Relaxed structures: P-6m2 WN(0001) on Cmcm ZrSi2(021)

9 cells of WN(0001) on 2 of ZrSi2(021), with [41-50] along [100]; the film is strained by −0.2% and −3.4% in the plane and +1.5% along its normal. The learned potential PET-MAD placed the film on the substrate, for up to three pairs of terminations. DFT then relaxed up to 6 Å on each side of the interface, with the rest of the substrate held and the rest of the film rigid, and the same atoms of each slab alone.

The interface (36 N, 32 Si, 36 W and 16 Zr atoms), relaxed in r2SCAN+rVV10:
120
Lattice="-7.3641 0 0 1.841 -8.2624 0 0 0 38.4" pbc="T T F"
Si -3.679 -3.337 7.329
Si 0.003 -3.337 7.329
Si -3.679 -7.183 7.803
Si 0.003 -7.183 7.803
Zr -5.521 -1.564 8.405
Zr -1.839 -1.564 8.405
Zr -5.524 -5.125 8.564
Zr -1.842 -5.125 8.564
Si -5.52 -7.873 9.27
Si -1.838 -7.873 9.27
Si -3.681 -3.14 9.653
Si 0.001 -3.14 9.653
Si -3.683 -5.346 10.579
Si -0.001 -5.346 10.579
Si -5.523 -0.494 11.005
Si -1.841 -0.494 11.005
Zr -5.523 -3.209 11.667
Zr -1.841 -3.209 11.667
Zr -5.524 -6.826 11.931
Zr -1.842 -6.826 11.931
Si -3.682 -1.289 12.602
Si 0 -1.289 12.602
Si -3.682 -4.729 12.944
Si 0 -4.729 12.944
Si -3.682 -6.922 13.903
Si 0 -6.922 13.903
Si -5.523 -2.1 14.245
Si -1.841 -2.1 14.245
Zr -5.531 -4.859 14.928
Zr -1.852 -4.841 14.959
Zr -3.701 -0.173 15.193
Zr -0.02 -0.172 15.197
Si -3.712 -2.934 15.883
Si 0.001 -2.929 15.866
Si -3.7 -6.357 16.27
Si -0.012 -6.35 16.252
Si -5.549 -0.333 17.145
Si -1.888 -0.316 17.149
Si -5.547 -3.775 17.523
Si -1.858 -3.745 17.55
Zr -5.559 -6.517 18.294
Zr -1.839 -6.447 18.308
Zr -3.775 -1.854 18.525
Zr -0.033 -1.821 18.489
Si -3.64 -4.569 19.136
Si 0.009 -4.447 19.201
Si -3.703 -8.149 19.388
Si -1.917 -0.058 19.424
W -3.81 -6.423 21.152
W -2.294 -1.894 21.232
W -0.236 -0.082 21.226
W -1.219 -7.434 21.343
W 0.912 -5.617 21.269
W -1.722 -4.731 21.263
W -4.36 -3.71 21.316
W 0.287 -2.932 21.276
W -5.036 -1.127 21.349
N -5.344 -6.818 22.736
N -1.869 -0.405 22.74
N -2.738 -7.745 22.827
N -0.679 -5.91 22.77
N -3.321 -4.985 22.769
N -5.988 -4.098 22.772
N -1.279 -3.153 22.766
N -3.903 -2.23 22.816
N -6.622 -1.333 22.794
W -1.128 -7.475 24.204
W -3.814 -6.516 24.169
W 0.929 -5.636 24.182
W -1.763 -4.684 24.182
W -4.39 -3.789 24.209
W 0.283 -2.873 24.195
W -2.328 -1.939 24.182
W -5.025 -1.033 24.209
W -0.315 -0.088 24.173
N -0.668 -5.931 25.643
N -5.985 -4.095 25.645
N -2.713 -7.761 25.665
N -5.367 -6.844 25.667
N -3.322 -5.006 25.657
N -1.279 -3.173 25.665
N -3.929 -2.25 25.658
N -6.601 -1.334 25.652
N -1.884 -0.417 25.66
W -1.117 -7.47 27.106
W -3.777 -6.552 27.106
W 0.928 -5.634 27.106
W -1.731 -4.716 27.106
W -4.39 -3.798 27.106
W 0.314 -2.88 27.106
W -2.345 -1.962 27.106
W -5.004 -1.044 27.106
W -0.299 -0.126 27.106
N -2.697 -7.763 28.499
N -5.356 -6.845 28.499
N -0.651 -5.927 28.499
N -3.31 -5.009 28.499
N -5.97 -4.091 28.499
N -1.265 -3.173 28.499
N -3.924 -2.255 28.499
N -6.583 -1.337 28.499
N -1.879 -0.419 28.499
W -1.133 -7.446 30.026
W -3.792 -6.528 30.026
W 0.912 -5.61 30.026
W -1.747 -4.692 30.026
W -4.406 -3.774 30.026
W 0.299 -2.856 30.026
W -2.36 -1.938 30.026
W -5.02 -1.02 30.026
W -0.315 -0.101 30.026
N -2.72 -7.734 31.175
N -5.379 -6.816 31.175
N -0.674 -5.898 31.175
N -3.333 -4.98 31.175
N -5.993 -4.061 31.175
N -1.288 -3.143 31.175
N -3.947 -2.225 31.175
N -6.606 -1.307 31.175
N -1.901 -0.389 31.175

The strained slab of P-6m2 WN(0001) alone (36 N and 36 W atoms), relaxed in r2SCAN+rVV10:
72
Lattice="-7.3641 0 0 1.841 -8.2624 0 0 0 23.04" pbc="T T F"
W -1.309 -7.598 6.562
W -3.968 -6.68 6.562
W 0.736 -5.762 6.562
W -1.923 -4.844 6.562
W -4.582 -3.926 6.562
W 0.123 -3.008 6.562
W -2.537 -2.09 6.562
W -5.196 -1.172 6.562
W -0.491 -0.254 6.562
N -2.915 -7.872 8.019
N -5.574 -6.954 8.019
N -0.87 -6.036 8.019
N -3.529 -5.118 8.019
N -6.188 -4.2 8.019
N -1.483 -3.282 8.019
N -4.143 -2.364 8.019
N -6.802 -1.446 8.019
N -2.097 -0.528 8.019
W -1.329 -7.578 9.441
W -3.988 -6.66 9.441
W 0.717 -5.742 9.441
W -1.942 -4.824 9.441
W -4.601 -3.906 9.441
W 0.103 -2.988 9.441
W -2.556 -2.07 9.441
W -5.215 -1.152 9.441
W -0.51 -0.234 9.441
N -2.896 -7.899 10.919
N -5.555 -6.981 10.919
N -0.85 -6.063 10.919
N -3.51 -5.144 10.919
N -6.169 -4.226 10.919
N -1.464 -3.308 10.919
N -4.123 -2.39 10.919
N -6.782 -1.472 10.919
N -2.078 -0.554 10.919
W -1.309 -7.601 12.361
W -3.968 -6.683 12.361
W 0.737 -5.765 12.361
W -1.922 -4.847 12.361
W -4.582 -3.929 12.361
W 0.123 -3.011 12.361
W -2.536 -2.093 12.361
W -5.195 -1.175 12.361
W -0.49 -0.257 12.361
N -2.888 -7.894 13.754
N -5.547 -6.976 13.754
N -0.842 -6.058 13.754
N -3.502 -5.14 13.754
N -6.161 -4.222 13.754
N -1.456 -3.304 13.754
N -4.115 -2.386 13.754
N -6.775 -1.468 13.754
N -2.07 -0.55 13.754
W -1.324 -7.577 15.28
W -3.984 -6.659 15.28
W 0.721 -5.741 15.28
W -1.938 -4.822 15.28
W -4.597 -3.905 15.28
W 0.108 -2.986 15.28
W -2.552 -2.068 15.28
W -5.211 -1.15 15.28
W -0.506 -0.232 15.28
N -2.911 -7.865 16.43
N -5.57 -6.947 16.43
N -0.865 -6.029 16.43
N -3.524 -5.111 16.43
N -6.184 -4.192 16.43
N -1.479 -3.274 16.43
N -4.138 -2.356 16.43
N -6.797 -1.438 16.43
N -2.092 -0.52 16.43
